Relaxed structures from a DFT study of acetylacetone (enol) adsorbed on hydroxylated β-Ga2O3(010), with 5.8 terminal OH and 5.8 bridging OH per nm²

They can include metastable forms and reference structures, such as a clean host or a free molecule. Learned potentials proposed many of the starting structures, and made any amorphous part.

A slab (C5Ga48H40O90), relaxed in r2SCAN+rVV10 with the first 64 atoms held:
183
Lattice="11.595 0 0 -2.9132 11.8541 0 0 0 33" pbc="T T F"
H 0.086 2.013 5
H 5.877 2.017 5.003
H 3.481 5.823 5.08
H 9.279 5.826 5.08
H 0.776 6.104 5.14
H 6.575 6.106 5.142
H 3.143 9.469 5.338
H 8.938 9.467 5.337
O 2.661 6.245 5.365
O 8.458 6.245 5.366
O -0.102 5.953 5.536
O 5.697 5.956 5.538
O 2.764 10.25 5.752
O 8.56 10.249 5.751
O -0.211 1.915 5.909
O 5.583 1.913 5.912
H -0.789 7.461 6.334
H 5.008 7.463 6.335
H 4.661 0.448 6.402
H 10.461 0.448 6.402
H -1.98 11.414 6.382
H 3.818 11.414 6.382
H 4.384 3.201 6.571
H 10.173 3.206 6.567
Ga 0.117 4.928 7.009
Ga 5.914 4.929 7.009
Ga 2.827 6.977 6.999
Ga 8.624 6.977 7
O 1.466 0.061 7.066
O 7.263 0.061 7.067
O -1.32 7.886 7.054
O 4.476 7.888 7.054
O 1.3 11.826 7.138
O 7.098 11.827 7.137
O 1.547 3.789 7.156
O 7.344 3.789 7.156
O 4.306 3.982 7.152
O 10.102 3.982 7.155
O 1.374 8.075 7.207
O 7.172 8.075 7.207
Ga 1.709 9.922 7.244
Ga 7.506 9.922 7.244
Ga 1.116 1.959 7.26
Ga 6.912 1.959 7.261
Ga 2.921 4.041 8.534
Ga 8.717 4.042 8.535
Ga 4.236 1.048 8.644
Ga 10.034 1.049 8.644
O 2.686 2.036 8.598
O 8.483 2.036 8.598
O 0.06 5.902 8.586
O 5.857 5.903 8.587
O 2.857 5.961 8.554
O 8.654 5.961 8.554
Ga -0.029 7.827 8.558
Ga 5.768 7.827 8.558
O 0.17 9.835 8.603
O 5.967 9.835 8.604
Ga -1.381 10.825 8.586
Ga 4.416 10.825 8.587
O 2.834 9.941 8.747
O 8.632 9.941 8.747
O 0.025 1.931 8.768
O 5.823 1.93 8.769
O -1.293 7.878 10.04
O 4.505 7.883 10.041
O 1.546 3.85 10.132
O 7.332 3.856 10.139
O 4.145 3.985 10.066
O 9.943 3.982 10.054
Ga -0.032 4.834 10.072
Ga 5.754 4.85 10.088
Ga 2.897 7.001 10.066
Ga 8.694 7.006 10.066
O 1.327 8.007 10.133
O 7.125 8.014 10.137
O -1.399 11.816 10.15
O 4.282 0.043 10.185
O 10.065 0.055 10.191
Ga 1.334 1.877 10.216
Ga 7.121 1.879 10.224
Ga 1.547 9.987 10.205
Ga 7.341 9.999 10.203
O 4.393 11.822 10.155
O 2.782 2.046 11.643
Ga 2.989 4.044 11.607
Ga 8.771 4.053 11.569
O 0.042 5.885 11.584
O 5.825 5.903 11.606
O 2.827 5.972 11.586
O 8.599 5.965 11.582
Ga -0.123 7.8 11.561
Ga 5.674 7.823 11.557
O 0.093 9.789 11.634
O 5.892 9.812 11.64
Ga 4.356 1.06 11.729
Ga 10.145 1.084 11.729
O 0.174 1.921 11.735
O 8.563 2.077 11.666
O 2.718 9.916 11.728
O 8.506 9.942 11.729
Ga -1.471 10.804 11.694
Ga 4.314 10.814 11.701
O 5.966 1.931 11.75
O 10.049 4.031 13.027
O -1.414 7.852 13.016
O 4.39 7.891 13.039
O 1.624 3.875 13.147
O 4.234 4.014 13.084
Ga 0.077 4.854 13.101
Ga 5.812 4.901 13.145
Ga 2.807 6.986 13.11
Ga 8.602 6.96 13.121
O 1.236 7.941 13.147
O 7.048 7.952 13.142
Ga 1.441 1.873 13.231
O 7.389 3.934 13.216
Ga 1.439 9.938 13.207
Ga 7.257 9.998 13.203
O -1.426 11.802 13.248
O 1.38 11.851 13.231
O 10.087 0.068 13.263
Ga 7.198 1.914 13.27
O 4.362 11.833 13.256
Ga 8.963 4.017 14.546
Ga -0.302 7.839 14.527
Ga 5.573 7.874 14.478
O 5.868 9.721 14.549
O 0.056 2.018 14.62
O 2.817 2.083 14.585
O 8.583 2.161 14.623
O 0.109 5.947 14.608
O 2.935 5.91 14.584
O 0.054 9.684 14.586
O 5.848 1.923 14.685
Ga 3.086 3.97 14.655
O 8.604 5.937 14.678
O 5.829 6.008 14.675
O 2.759 9.832 14.696
O 8.541 9.874 14.712
Ga 4.242 0.978 14.803
Ga 10.049 1.087 14.824
Ga -1.398 10.782 14.79
Ga 4.386 10.786 14.764
H 5.695 2.75 15.195
H 0.323 2.628 15.328
H 5.323 5.471 15.348
H 9.156 6.437 15.346
H -0.301 5.458 15.357
H 2.227 10.206 15.436
H 8.008 10.289 15.428
H 2.634 6.205 15.476
O 4.614 4.024 15.833
O 10.138 4.087 15.994
O -1.347 7.526 16.033
O 1.68 4.056 16.131
O 10.242 0.026 16.282
O 4.874 8.012 16.335
O 1.526 11.791 16.275
H -1.708 8.322 16.434
O 4.552 11.232 16.512
O -1.322 11.466 16.456
H 4.803 8.937 16.627
H 4.041 7.49 16.673
H 0.655 11.616 16.668
H -2.208 11.744 16.731
H 6.451 11.686 16.654
H 4.371 3.98 16.764
H 9.766 4.495 16.78
H 3.749 11.665 16.834
O 2.913 6.624 17.039
H 1.547 1.748 17.412
C 1.763 3.85 17.387
H 0.037 2.635 17.577
C 1.084 2.616 17.893
C 2.992 5.944 18.111
C 2.444 4.667 18.308
H 1.135 2.508 18.974
H 4.741 6.821 18.95
H 2.494 4.288 19.319
C 3.715 6.598 19.257
H 3.237 7.553 19.485
H 3.739 5.981 20.152

A slab (C5Ga48H40O90), relaxed in r2SCAN+rVV10 with the first 64 atoms held:
183
Lattice="11.595 0 0 -2.9132 11.8541 0 0 0 33" pbc="T T F"
H 0.086 2.013 5
H 5.877 2.017 5.003
H 3.481 5.823 5.08
H 9.279 5.826 5.08
H 0.776 6.104 5.14
H 6.575 6.106 5.142
H 3.143 9.469 5.338
H 8.938 9.467 5.337
O 2.661 6.245 5.365
O 8.458 6.245 5.366
O -0.102 5.953 5.536
O 5.697 5.956 5.538
O 2.764 10.25 5.752
O 8.56 10.249 5.751
O -0.211 1.915 5.909
O 5.583 1.913 5.912
H -0.789 7.461 6.334
H 5.008 7.463 6.335
H 4.661 0.448 6.402
H 10.461 0.448 6.402
H -1.98 11.414 6.382
H 3.818 11.414 6.382
H 4.384 3.201 6.571
H 10.173 3.206 6.567
Ga 0.117 4.928 7.009
Ga 5.914 4.929 7.009
Ga 2.827 6.977 6.999
Ga 8.624 6.977 7
O 1.466 0.061 7.066
O 7.263 0.061 7.067
O -1.32 7.886 7.054
O 4.476 7.888 7.054
O 1.3 11.826 7.138
O 7.098 11.827 7.137
O 1.547 3.789 7.156
O 7.344 3.789 7.156
O 4.306 3.982 7.152
O 10.102 3.982 7.155
O 1.374 8.075 7.207
O 7.172 8.075 7.207
Ga 1.709 9.922 7.244
Ga 7.506 9.922 7.244
Ga 1.116 1.959 7.26
Ga 6.912 1.959 7.261
Ga 2.921 4.041 8.534
Ga 8.717 4.042 8.535
Ga 4.236 1.048 8.644
Ga 10.034 1.049 8.644
O 2.686 2.036 8.598
O 8.483 2.036 8.598
O 0.06 5.902 8.586
O 5.857 5.903 8.587
O 2.857 5.961 8.554
O 8.654 5.961 8.554
Ga -0.029 7.827 8.558
Ga 5.768 7.827 8.558
O 0.17 9.835 8.603
O 5.967 9.835 8.604
Ga -1.381 10.825 8.586
Ga 4.416 10.825 8.587
O 2.834 9.941 8.747
O 8.632 9.941 8.747
O 0.025 1.931 8.768
O 5.823 1.93 8.769
O 9.945 3.977 10.047
O -1.294 7.883 10.037
O 4.505 7.882 10.037
O 1.543 3.847 10.141
O 7.335 3.848 10.132
O 4.144 3.979 10.063
Ga -0.034 4.833 10.066
Ga 5.756 4.84 10.074
Ga 2.898 7.003 10.068
Ga 8.696 7.005 10.068
O 1.329 8.013 10.136
O 7.128 8.015 10.139
O 4.276 0.046 10.187
O 10.072 0.053 10.191
Ga 1.33 1.875 10.221
Ga 7.124 1.869 10.221
Ga 1.548 9.991 10.211
Ga 7.346 9.998 10.21
O -1.4 11.817 10.155
O 4.392 11.814 10.157
Ga 2.991 4.045 11.602
Ga 8.77 4.042 11.556
O 0.04 5.901 11.565
O 5.831 5.896 11.581
O 2.814 5.965 11.585
O 8.604 5.958 11.582
Ga -0.128 7.818 11.562
Ga 5.677 7.819 11.558
O 0.091 9.799 11.646
O 5.895 9.81 11.642
Ga 4.351 1.062 11.73
Ga 10.15 1.071 11.735
O 0.175 1.922 11.748
O 5.962 1.928 11.743
O 2.774 2.057 11.663
O 8.568 2.06 11.659
O 2.71 9.929 11.741
O 8.507 9.949 11.743
Ga -1.474 10.815 11.709
Ga 4.318 10.808 11.709
O 10.071 4.009 13.001
O -1.421 7.852 13.014
O 4.393 7.886 13.006
O 4.239 4.012 13.075
Ga 0.072 4.882 13.076
Ga 5.832 4.878 13.103
Ga 2.814 6.984 13.109
Ga 8.591 6.957 13.12
O 7.047 7.959 13.149
O 4.273 0.013 13.241
O 1.626 3.913 13.191
O 7.408 3.908 13.173
O 1.239 7.942 13.157
Ga 1.447 9.946 13.228
Ga 7.243 9.968 13.221
O 10.072 0.041 13.263
Ga 1.43 1.896 13.256
Ga 7.197 1.896 13.26
O -1.435 11.821 13.267
O 4.361 11.826 13.258
Ga 8.971 4 14.502
Ga -0.308 7.845 14.529
Ga 5.516 7.861 14.513
O 0.027 1.988 14.635
O 2.794 2.129 14.625
O 8.576 2.164 14.628
Ga 3.119 4.006 14.648
O 0.071 5.948 14.602
O 2.928 5.968 14.649
O 5.919 5.974 14.6
O 0.049 9.686 14.591
O 5.856 9.709 14.588
O 5.835 1.943 14.666
O 8.635 5.896 14.659
O 2.752 9.883 14.743
O 8.541 9.879 14.746
Ga 4.223 1.01 14.801
Ga 10.014 1.048 14.82
Ga -1.396 10.793 14.804
Ga 4.4 10.803 14.802
H 0.031 2.756 15.227
H 5.701 2.767 15.185
H -0.415 5.441 15.299
H 5.469 5.472 15.323
H 9.18 6.41 15.33
H 3.499 6.485 15.303
H 2.214 10.292 15.462
H 8.005 10.308 15.452
O 4.627 4.036 15.832
O 10.256 4.066 15.895
O 4.478 7.545 16.027
O -1.444 7.566 15.995
H -2.006 8.335 16.147
O 10.257 0.042 16.307
O 1.805 4.343 16.294
H 1.693 6.058 16.324
H 3.988 8.309 16.344
O 1.496 11.837 16.282
O 4.582 11.535 16.436
O -1.299 11.481 16.466
H 6.705 0.169 16.693
H 0.618 11.662 16.661
H 6.462 11.714 16.681
H -2.171 11.805 16.732
H 4.393 4.032 16.763
H 9.916 4.246 16.775
O 1.423 6.82 16.906
H 1.92 1.966 17.168
C 1.319 4.001 17.41
H 0.226 2.202 17.586
C 1.244 2.56 17.781
C 0.883 6.346 18.006
C 0.821 4.997 18.291
H -0.479 7.89 18.366
H 1.437 2.41 18.843
C 0.342 7.399 18.895
H 1.106 8.157 19.078
H 0.385 4.692 19.232
H -0.013 6.991 19.837

A slab (C5Ga48H40O90), relaxed in r2SCAN+rVV10 with the first 64 atoms held:
183
Lattice="11.595 0 0 -2.9132 11.8541 0 0 0 33" pbc="T T F"
H 0.086 2.013 5
H 5.877 2.017 5.003
H 3.481 5.823 5.08
H 9.279 5.826 5.08
H 0.776 6.104 5.14
H 6.575 6.106 5.142
H 3.143 9.469 5.338
H 8.938 9.467 5.337
O 2.661 6.245 5.365
O 8.458 6.245 5.366
O -0.102 5.953 5.536
O 5.697 5.956 5.538
O 2.764 10.25 5.752
O 8.56 10.249 5.751
O -0.211 1.915 5.909
O 5.583 1.913 5.912
H -0.789 7.461 6.334
H 5.008 7.463 6.335
H 4.661 0.448 6.402
H 10.461 0.448 6.402
H -1.98 11.414 6.382
H 3.818 11.414 6.382
H 4.384 3.201 6.571
H 10.173 3.206 6.567
Ga 0.117 4.928 7.009
Ga 5.914 4.929 7.009
Ga 2.827 6.977 6.999
Ga 8.624 6.977 7
O 1.466 0.061 7.066
O 7.263 0.061 7.067
O -1.32 7.886 7.054
O 4.476 7.888 7.054
O 1.3 11.826 7.138
O 7.098 11.827 7.137
O 1.547 3.789 7.156
O 7.344 3.789 7.156
O 4.306 3.982 7.152
O 10.102 3.982 7.155
O 1.374 8.075 7.207
O 7.172 8.075 7.207
Ga 1.709 9.922 7.244
Ga 7.506 9.922 7.244
Ga 1.116 1.959 7.26
Ga 6.912 1.959 7.261
Ga 2.921 4.041 8.534
Ga 8.717 4.042 8.535
Ga 4.236 1.048 8.644
Ga 10.034 1.049 8.644
O 2.686 2.036 8.598
O 8.483 2.036 8.598
O 0.06 5.902 8.586
O 5.857 5.903 8.587
O 2.857 5.961 8.554
O 8.654 5.961 8.554
Ga -0.029 7.827 8.558
Ga 5.768 7.827 8.558
O 0.17 9.835 8.603
O 5.967 9.835 8.604
Ga -1.381 10.825 8.586
Ga 4.416 10.825 8.587
O 2.834 9.941 8.747
O 8.632 9.941 8.747
O 0.025 1.931 8.768
O 5.823 1.93 8.769
O 9.946 3.977 10.047
O -1.294 7.883 10.038
O 4.506 7.882 10.037
O 1.543 3.847 10.141
O 7.335 3.848 10.132
O 4.144 3.978 10.063
Ga -0.034 4.833 10.066
Ga 5.756 4.84 10.074
Ga 2.898 7.003 10.068
Ga 8.696 7.004 10.068
O 1.329 8.013 10.136
O 7.128 8.015 10.139
O 4.276 0.046 10.187
O 10.073 0.053 10.191
Ga 1.33 1.874 10.222
Ga 7.124 1.869 10.221
Ga 1.548 9.991 10.21
Ga 7.346 9.997 10.21
O -1.4 11.817 10.156
O 4.393 11.814 10.157
Ga 2.992 4.044 11.602
Ga 8.771 4.041 11.556
O 0.041 5.9 11.565
O 5.831 5.895 11.581
O 2.815 5.964 11.585
O 8.605 5.958 11.582
Ga -0.128 7.817 11.562
Ga 5.677 7.818 11.559
O 0.091 9.798 11.645
O 5.895 9.809 11.642
Ga 4.351 1.062 11.73
Ga 10.151 1.07 11.735
O 0.176 1.92 11.749
O 5.963 1.928 11.744
O 2.775 2.056 11.663
O 8.569 2.06 11.66
O 2.711 9.928 11.74
O 8.507 9.948 11.742
Ga -1.474 10.815 11.71
Ga 4.319 10.808 11.709
O 10.073 4.009 13.001
O -1.42 7.85 13.014
O 4.393 7.885 13.006
O 4.24 4.011 13.074
Ga 0.074 4.881 13.076
Ga 5.833 4.878 13.103
Ga 2.815 6.981 13.11
Ga 8.591 6.957 13.121
O 7.048 7.957 13.149
O 4.274 0.011 13.24
O 1.627 3.912 13.192
O 7.409 3.907 13.174
O 1.24 7.941 13.157
Ga 1.448 9.945 13.227
Ga 7.243 9.966 13.221
O 10.073 0.04 13.263
Ga 1.431 1.895 13.257
Ga 7.198 1.895 13.261
O -1.435 11.819 13.269
O 4.362 11.825 13.258
Ga 8.973 3.999 14.503
Ga -0.306 7.843 14.529
Ga 5.516 7.86 14.513
O 0.029 1.985 14.637
O 2.796 2.126 14.625
O 8.578 2.163 14.628
Ga 3.122 4.004 14.649
O 0.076 5.947 14.603
O 5.921 5.974 14.6
O 0.051 9.684 14.59
O 5.857 9.707 14.588
O 5.837 1.941 14.668
O 8.637 5.895 14.661
O 2.928 5.965 14.651
O 2.753 9.882 14.743
O 8.542 9.874 14.743
Ga 4.226 1.007 14.8
Ga 10.016 1.045 14.821
Ga -1.396 10.788 14.803
Ga 4.401 10.801 14.802
H 0.023 2.759 15.222
H 5.701 2.766 15.185
H -0.41 5.441 15.301
H 5.471 5.471 15.323
H 9.182 6.409 15.331
H 3.498 6.483 15.305
H 2.215 10.291 15.462
H 8.006 10.301 15.451
O 4.633 4.034 15.83
O 10.263 4.063 15.891
O 4.479 7.543 16.027
O -1.439 7.563 15.997
H -1.994 8.334 16.158
O 10.257 0.038 16.307
O 1.816 4.335 16.298
H 1.696 6.042 16.346
H 3.99 8.308 16.347
O 1.496 11.835 16.281
O 4.583 11.533 16.437
O -1.301 11.466 16.47
H 6.706 0.169 16.693
H 0.619 11.656 16.66
H 6.462 11.71 16.681
H -2.173 11.788 16.738
H 4.402 4.027 16.762
H 9.928 4.232 16.775
O 1.418 6.797 16.934
H 1.909 1.941 17.116
C 1.324 3.975 17.406
H 0.233 2.174 17.61
C 1.26 2.529 17.762
C 0.869 6.309 18.022
C 0.812 4.957 18.293
H -0.489 7.857 18.379
H 1.5 2.37 18.814
C 0.316 7.35 18.919
H 1.081 8.098 19.133
H 0.369 4.638 19.226
H -0.064 6.928 19.845

A slab (C5Ga48H40O90), relaxed in r2SCAN+rVV10 with the first 64 atoms held:
183
Lattice="11.595 0 0 -2.9132 11.8541 0 0 0 33" pbc="T T F"
H 0.086 2.013 5
H 5.877 2.017 5.003
H 3.481 5.823 5.08
H 9.279 5.826 5.08
H 0.776 6.104 5.14
H 6.575 6.106 5.142
H 3.143 9.469 5.338
H 8.938 9.467 5.337
O 2.661 6.245 5.365
O 8.458 6.245 5.366
O -0.102 5.953 5.536
O 5.697 5.956 5.538
O 2.764 10.25 5.752
O 8.56 10.249 5.751
O -0.211 1.915 5.909
O 5.583 1.913 5.912
H -0.789 7.461 6.334
H 5.008 7.463 6.335
H 4.661 0.448 6.402
H 10.461 0.448 6.402
H -1.98 11.414 6.382
H 3.818 11.414 6.382
H 4.384 3.201 6.571
H 10.173 3.206 6.567
Ga 0.117 4.928 7.009
Ga 5.914 4.929 7.009
Ga 2.827 6.977 6.999
Ga 8.624 6.977 7
O 1.466 0.061 7.066
O 7.263 0.061 7.067
O -1.32 7.886 7.054
O 4.476 7.888 7.054
O 1.3 11.826 7.138
O 7.098 11.827 7.137
O 1.547 3.789 7.156
O 7.344 3.789 7.156
O 4.306 3.982 7.152
O 10.102 3.982 7.155
O 1.374 8.075 7.207
O 7.172 8.075 7.207
Ga 1.709 9.922 7.244
Ga 7.506 9.922 7.244
Ga 1.116 1.959 7.26
Ga 6.912 1.959 7.261
Ga 2.921 4.041 8.534
Ga 8.717 4.042 8.535
Ga 4.236 1.048 8.644
Ga 10.034 1.049 8.644
O 2.686 2.036 8.598
O 8.483 2.036 8.598
O 0.06 5.902 8.586
O 5.857 5.903 8.587
O 2.857 5.961 8.554
O 8.654 5.961 8.554
Ga -0.029 7.827 8.558
Ga 5.768 7.827 8.558
O 0.17 9.835 8.603
O 5.967 9.835 8.604
Ga -1.381 10.825 8.586
Ga 4.416 10.825 8.587
O 2.834 9.941 8.747
O 8.632 9.941 8.747
O 0.025 1.931 8.768
O 5.823 1.93 8.769
O -1.29 7.878 10.041
O 4.505 7.875 10.043
O 1.54 3.853 10.137
O 7.338 3.853 10.14
O 4.144 3.986 10.061
O 9.937 3.981 10.07
Ga -0.043 4.837 10.073
Ga 5.761 4.84 10.077
Ga 2.897 6.997 10.073
Ga 8.699 7 10.071
O 1.329 8.007 10.133
O 7.127 8.006 10.133
O 4.277 0.05 10.189
O 10.074 0.048 10.184
Ga 1.331 1.877 10.219
Ga 7.126 1.882 10.218
Ga 1.548 9.991 10.204
Ga 7.343 9.99 10.204
O -1.402 11.821 10.151
O 4.397 11.823 10.15
Ga 2.973 4.049 11.582
Ga 8.782 4.052 11.614
O 0.028 5.883 11.586
O 5.827 5.888 11.593
O 2.809 5.968 11.599
O 8.606 5.968 11.593
Ga -0.117 7.805 11.563
Ga 5.683 7.807 11.556
O 0.1 9.805 11.634
O 5.893 9.794 11.632
Ga 4.351 1.074 11.727
Ga 10.151 1.076 11.717
O 0.168 1.94 11.743
O 5.967 1.935 11.744
O 2.772 2.065 11.654
O 8.571 2.062 11.655
O 2.719 9.925 11.725
O 8.517 9.927 11.721
Ga -1.473 10.805 11.695
Ga 4.326 10.805 11.691
O 4.41 7.844 13.037
O -1.403 7.879 13.014
O 4.237 4.018 13.058
O 10.011 4.027 13.102
Ga 0.022 4.871 13.114
Ga 5.844 4.855 13.11
Ga 2.806 6.985 13.129
Ga 8.621 6.968 13.128
O 1.245 7.953 13.131
O 7.066 7.967 13.145
O 4.302 0.029 13.246
O 10.088 0.021 13.22
Ga 7.237 1.896 13.235
O 1.599 3.904 13.206
O 7.412 3.908 13.195
Ga 1.442 9.957 13.196
Ga 7.271 9.965 13.206
O -1.432 11.813 13.245
O 4.363 11.82 13.241
Ga 1.407 1.883 13.256
Ga -0.286 7.859 14.525
Ga 5.567 7.874 14.495
O 5.829 2.006 14.621
O 2.787 2.106 14.588
O 8.598 2.101 14.603
Ga 3.121 3.989 14.569
O 0.125 5.981 14.599
O 5.848 5.962 14.606
O 0.076 9.705 14.587
O 5.868 9.725 14.562
O 0.044 1.931 14.677
Ga 8.888 3.997 14.694
O 2.864 5.936 14.656
O 8.658 5.966 14.683
O 2.765 9.821 14.676
O 8.561 9.895 14.729
Ga 4.237 1.027 14.804
Ga 10.03 0.998 14.788
Ga -1.381 10.8 14.794
Ga 4.388 10.785 14.763
H -0.069 2.749 15.205
H -0.335 5.471 15.311
H 6.071 2.58 15.358
H 6.356 5.613 15.364
H 3.384 6.334 15.376
H 9.177 6.478 15.367
H 2.23 10.151 15.425
H 8.024 10.31 15.447
O 10.43 4.054 15.841
O -1.309 7.561 16.049
O 4.634 7.726 16.146
O 3.881 4.065 16.239
O 7.502 4.133 16.208
O 4.485 0.065 16.317
O 7.293 11.814 16.266
H -1.68 8.354 16.445
O -1.194 11.514 16.438
H 4.403 8.583 16.522
O 4.417 11.378 16.469
H 6.424 11.609 16.643
H 0.939 0.163 16.697
H 3.665 3.27 16.735
H 0.69 11.719 16.682
H 3.521 11.652 16.724
H 10.238 4.251 16.761
H 5.401 6.863 17.013
H 7.825 1.543 17.118
O 6.115 6.155 17.3
H 9.229 2.515 17.438
C 7.39 3.61 17.365
C 8.181 2.392 17.712
C 5.752 5.274 18.181
C 6.467 4.099 18.314
H 3.702 5.644 18.396
H 8.102 2.146 18.769
C 4.585 5.603 19.042
H 6.268 3.483 19.18
H 4.712 6.584 19.503
H 4.422 4.852 19.811

A slab (C5Ga48H40O90), relaxed in r2SCAN+rVV10 with the first 64 atoms held:
183
Lattice="11.595 0 0 -2.9132 11.8541 0 0 0 33" pbc="T T F"
H 0.086 2.013 5
H 5.877 2.017 5.003
H 3.481 5.823 5.08
H 9.279 5.826 5.08
H 0.776 6.104 5.14
H 6.575 6.106 5.142
H 3.143 9.469 5.338
H 8.938 9.467 5.337
O 2.661 6.245 5.365
O 8.458 6.245 5.366
O -0.102 5.953 5.536
O 5.697 5.956 5.538
O 2.764 10.25 5.752
O 8.56 10.249 5.751
O -0.211 1.915 5.909
O 5.583 1.913 5.912
H -0.789 7.461 6.334
H 5.008 7.463 6.335
H 4.661 0.448 6.402
H 10.461 0.448 6.402
H -1.98 11.414 6.382
H 3.818 11.414 6.382
H 4.384 3.201 6.571
H 10.173 3.206 6.567
Ga 0.117 4.928 7.009
Ga 5.914 4.929 7.009
Ga 2.827 6.977 6.999
Ga 8.624 6.977 7
O 1.466 0.061 7.066
O 7.263 0.061 7.067
O -1.32 7.886 7.054
O 4.476 7.888 7.054
O 1.3 11.826 7.138
O 7.098 11.827 7.137
O 1.547 3.789 7.156
O 7.344 3.789 7.156
O 4.306 3.982 7.152
O 10.102 3.982 7.155
O 1.374 8.075 7.207
O 7.172 8.075 7.207
Ga 1.709 9.922 7.244
Ga 7.506 9.922 7.244
Ga 1.116 1.959 7.26
Ga 6.912 1.959 7.261
Ga 2.921 4.041 8.534
Ga 8.717 4.042 8.535
Ga 4.236 1.048 8.644
Ga 10.034 1.049 8.644
O 2.686 2.036 8.598
O 8.483 2.036 8.598
O 0.06 5.902 8.586
O 5.857 5.903 8.587
O 2.857 5.961 8.554
O 8.654 5.961 8.554
Ga -0.029 7.827 8.558
Ga 5.768 7.827 8.558
O 0.17 9.835 8.603
O 5.967 9.835 8.604
Ga -1.381 10.825 8.586
Ga 4.416 10.825 8.587
O 2.834 9.941 8.747
O 8.632 9.941 8.747
O 0.025 1.931 8.768
O 5.823 1.93 8.769
O -1.286 7.866 10.047
O 4.507 7.888 10.039
O 1.54 3.853 10.139
O 7.337 3.855 10.134
O 4.136 3.982 10.07
O 9.946 3.986 10.063
Ga -0.033 4.848 10.083
Ga 5.751 4.835 10.07
Ga 2.905 7.003 10.07
Ga 8.697 6.998 10.073
O 1.328 8.001 10.136
O 7.132 8.01 10.132
O 4.273 0.043 10.182
O 10.077 0.051 10.187
Ga 1.324 1.881 10.223
Ga 7.128 1.873 10.212
Ga 1.544 9.987 10.207
Ga 7.352 9.993 10.207
O -1.405 11.823 10.154
O 4.399 11.816 10.151
O 8.566 2.068 11.643
Ga 8.774 4.049 11.571
Ga 2.968 4.056 11.611
O 0.019 5.87 11.616
O 5.825 5.9 11.571
O 2.81 5.976 11.593
O 8.605 5.966 11.599
Ga -0.108 7.8 11.568
Ga 5.686 7.819 11.557
O 0.102 9.795 11.636
O 5.907 9.804 11.633
Ga 4.346 1.064 11.72
Ga 10.148 1.078 11.72
O 5.961 1.92 11.727
O 2.769 2.058 11.657
O 2.716 9.917 11.726
O 8.524 9.932 11.728
Ga -1.462 10.81 11.703
Ga 4.324 10.786 11.686
O 0.161 1.956 11.755
O -1.378 7.874 13.027
O 4.41 7.875 13.02
O 4.205 4.023 13.082
O 9.983 4.027 13.113
Ga 0.025 4.819 13.13
Ga 5.78 4.901 13.097
Ga 2.825 6.973 13.132
Ga 8.628 6.997 13.121
O 7.066 7.969 13.135
O 4.277 0.014 13.228
O 10.116 0.037 13.238
Ga 7.195 1.845 13.229
Ga 1.448 1.907 13.245
O 1.619 3.911 13.194
O 7.338 3.902 13.166
O 1.266 7.958 13.159
Ga 1.464 9.954 13.218
Ga 7.264 9.969 13.208
O 4.377 11.791 13.232
O -1.427 11.829 13.251
O 8.614 2.106 14.529
Ga 8.699 4.03 14.514
Ga -0.253 7.86 14.528
Ga 5.549 7.873 14.515
O 5.864 1.903 14.645
O 2.802 2.127 14.627
O 0.144 5.958 14.593
O 5.984 5.997 14.583
O 0.072 9.712 14.59
O 5.885 9.72 14.588
O 0.048 2.081 14.654
Ga 3.124 4.011 14.708
O 2.949 5.967 14.682
O 8.747 5.966 14.655
O 2.77 9.891 14.736
O 8.571 9.862 14.714
Ga 4.234 1.005 14.793
Ga 10.072 1.054 14.782
Ga -1.386 10.803 14.792
Ga 4.421 10.806 14.796
H 5.679 2.779 15.079
H 5.593 5.478 15.325
H 3.475 6.493 15.348
H 0.048 5.513 15.449
H 9.254 6.449 15.361
H 8.031 10.234 15.443
H 0.491 2.275 15.492
H 2.23 10.299 15.454
O 4.772 3.987 15.719
O -1.226 7.544 16.084
O 4.55 7.569 16.059
O 10.282 0.085 16.297
O 1.517 11.843 16.281
O 8.448 3.98 16.393
O 1.902 4.153 16.382
H 4.164 8.365 16.438
O -1.305 11.549 16.431
O 4.576 11.55 16.431
H -1.562 8.349 16.491
H 8.226 3.055 16.568
H 6.652 0.098 16.698
H 4.67 3.797 16.653
H 0.642 11.691 16.677
H -2.188 11.804 16.734
H 6.486 11.759 16.666
H 9.703 4.173 16.751
O -0.801 4.314 16.844
H 3.939 5.678 17.389
C 1.987 4.758 17.49
C -0.46 4.918 17.944
C 3.324 5.109 18.088
C 0.862 5.131 18.265
H 9.431 6.116 18.291
H 3.849 4.186 18.354
C 10.034 5.385 18.836
H 3.207 5.691 18.999
H 9.375 4.551 19.088
H 1.057 5.643 19.195
H -1.178 5.837 19.747
